Relaxed crystal structures

La2Co2O5 (Ima2), relaxed in r2SCAN+U:
{"group": "Ima2", "cell": {"a": 15.766, "b": 5.74, "c": 5.456}, "sites": [["La", "8c", 0.1104, 0.0199, 0.495], ["Co", "4a", 0, 0, 0.0034], ["Co", "4b", 0.25, 0.9412, 0.9602], ["O", "8c", 0.9851, 0.2552, 0.2477], ["O", "8c", 0.1408, 0.0785, 0.0352], ["O", "4b", 0.25, 0.8856, 0.5933]]}

La4Co4O11 (P1), relaxed in r2SCAN+U:
{"group": "P1", "cell": {"a": 5.515, "b": 5.583, "c": 7.784, "alpha": 89.88, "beta": 90.52, "gamma": 89.19}, "sites": [["La", "1a", 0.996, 0.035, 0.255], ["La", "1a", 0.0204, 0.934, 0.7229], ["La", "1a", 0.4947, 0.4359, 0.7423], ["La", "1a", 0.492, 0.5045, 0.2571], ["Co", "1a", -0.0009, 0.4648, -0.0147], ["Co", "1a", 0.4766, -0.0151, -0.0094], ["Co", "1a", 0.0008, 0.4809, 0.4923], ["Co", "1a", 0.5132, -0.0306, 0.4953], ["O", "1a", 0.0637, 0.4675, 0.2479], ["O", "1a", 0.9212, 0.4998, 0.7371], ["O", "1a", 0.5863, -0.0323, 0.7651], ["O", "1a", 0.4699, 0.9461, 0.227], ["O", "1a", 0.695, 0.2869, 0.0336], ["O", "1a", 0.2834, 0.6833, 0.9533], ["O", "1a", 0.1892, 0.1659, 0.9602], ["O", "1a", 0.7283, 0.2673, 0.4607], ["O", "1a", 0.2839, 0.6833, 0.5289], ["O", "1a", 0.2146, 0.1953, 0.5189], ["O", "1a", 0.8066, 0.7611, 0.4509]]}

Co3O4 (I-4), relaxed in r2SCAN+U:
{"group": "I-4", "cell": {"a": 4.65, "c": 8.521}, "sites": [["Co", "2a", 0, 0, 0], ["Co", "2b", 0, 0, 0.5], ["Co", "2c", 0, 0.5, 0.25], ["O", "8g", 0.2238, 0.2947, 0.1104]]}

Co2MnO4 (I-4), relaxed in r2SCAN+U:
{"group": "I-4", "cell": {"a": 4.714, "c": 8.348}, "sites": [["Mn", "2a", 0, 0, 0], ["Co", "2b", 0, 0, 0.5], ["Co", "2c", 0, 0.5, 0.25], ["O", "8g", 0.2225, 0.2812, 0.0986]]}
